Relaxed crystal structures

C3NCl (P21/m), relaxed in r2SCAN+D4:
{"group": "P2_1/m", "cell": {"a": 4.879, "b": 5.933, "c": 6.088, "beta": 96.54}, "sites": [["C", "2e", 0.0351, 0.25, 0.2285], ["C", "2e", 0.7191, 0.25, 0.537], ["C", "2e", 0.8849, 0.25, 0.3739], ["N", "2e", 0.5769, 0.25, 0.6779], ["Cl", "2e", 0.233, 0.25, 0.0361]]}

N3Cl (Cmc21), relaxed in r2SCAN+D4:
{"group": "Cmc2_1", "cell": {"a": 6.11, "b": 5.972, "c": 8.269}, "sites": [["Cl", "4a", 0, 0.0458, 0.196], ["N", "4a", 0, 0.1499, -0.0018], ["N", "4a", 0, 0.3575, -0.0012], ["N", "4a", 0, 0.5451, -0.0196]]}

C2H2N3Cl (Cmc21), relaxed in r2SCAN+D4:
{"group": "Cmc2_1", "cell": {"a": 6.266, "b": 5.446, "c": 12.455}, "sites": [["Cl", "4a", 0, -0.085, 0.379], ["N", "4a", 0, -0.116, 0.2424], ["N", "4a", 0, -0.3368, 0.1932], ["N", "4a", 0, -0.0283, 0.0732], ["C", "4a", 0, 0.0675, 0.171], ["C", "4a", 0, -0.2737, 0.0906], ["H", "4a", 0, 0.2591, 0.1936], ["H", "4a", 0, -0.4082, 0.027]]}

C3O3N3Cl3 (R32), relaxed in r2SCAN+D4:
{"group": "R32", "cell": {"a": 8.312, "c": 10.19}, "sites": [["N", "9d", 0.1614, 0, 0], ["Cl", "9d", 0.3647, 0, 0], ["O", "9d", 0.6822, 0, 0], ["C", "9d", 0.8265, 0, 0]]}

C3O3N3Cl3 (C2), relaxed in r2SCAN+D4:
{"group": "C2", "cell": {"a": 14.498, "b": 8.313, "c": 4.646, "beta": 135.51}, "sites": [["N", "2a", 0, 0.1614, 0], ["Cl", "2a", 0, 0.3645, 0], ["O", "2a", 0, 0.6818, 0], ["C", "2a", 0, 0.8257, 0], ["N", "4c", 0.0806, 0.9191, 0.0026], ["Cl", "4c", 0.1798, 0.817, -0.004], ["O", "4c", 0.1497, 0.1578, -0.0352], ["C", "4c", 0.083, 0.0865, -0.0125]]}

C3O3N3Cl3 (P1), relaxed in r2SCAN+D4:
{"group": "P1", "cell": {"a": 8.348, "b": 8.382, "c": 4.774, "alpha": 61.39, "beta": 75.67, "gamma": 120.37}, "sites": [["N", "1a", 0.1614, 0, 0], ["N", "1a", 0.0063, 0.1653, -0.0011], ["N", "1a", 0.8328, 0.8363, 0.0175], ["Cl", "1a", 0.3688, 0.0057, -0.0167], ["Cl", "1a", 0.006, 0.3626, 0.0134], ["Cl", "1a", 0.6258, 0.6332, 0.0221], ["O", "1a", 0.6674, -0.0178, 0.0573], ["O", "1a", 0.0008, 0.6929, -0.0207], ["O", "1a", 0.3079, 0.2974, 0.0394], ["C", "1a", 0.82, -0.0068, 0.0284], ["C", "1a", -0.0005, 0.8304, -0.0035], ["C", "1a", 0.1705, 0.1657, 0.0153]]}

(C2H2N4)(Cl2) (P-1), relaxed in r2SCAN+D4:
{"group": "P-1", "cell": {"a": 4.905, "b": 10.592, "c": 5.242, "alpha": 36.58, "beta": 84.37, "gamma": 101.09}, "sites": [["C", "2i", 0.1804, 0.1376, 0.0903], ["H", "2i", 0.3343, 0.2524, -0.2552], ["N", "2i", 0.2963, 0.138, 0.3092], ["N", "2i", 0.1129, -0.0031, -0.2699], ["Cl", "2i", -0.1935, 0.4018, 0.0653]]}

(C2N4Cl2)(Cl2) (P-1), relaxed in r2SCAN+D4:
{"group": "P-1", "cell": {"a": 6.588, "b": 9.949, "c": 4.938, "alpha": 43.43, "beta": 94.89, "gamma": 114.28}, "sites": [["C", "2i", 0.2008, 0.1019, -0.0112], ["Cl", "2i", 0.4665, 0.2317, -0.0129], ["N", "2i", 0.0282, 0.1267, 0.0392], ["N", "2i", 0.1791, -0.0216, -0.0522], ["Cl", "2i", 0.0247, 0.4021, 0.0062]]}

(C2N4Cl2)(Cl2) (P-1), relaxed in rev-vdW-DF2:
{"group": "P-1", "cell": {"a": 6.431, "b": 9.94, "c": 4.825, "alpha": 44.05, "beta": 94.74, "gamma": 112.57}, "sites": [["C", "2i", 0.2021, 0.1039, -0.0159], ["Cl", "2i", 0.4692, 0.2362, -0.0244], ["N", "2i", 0.0197, 0.121, 0.0516], ["N", "2i", 0.1883, -0.0142, -0.0694], ["Cl", "2i", 0.0203, 0.3949, 0.0153]]}
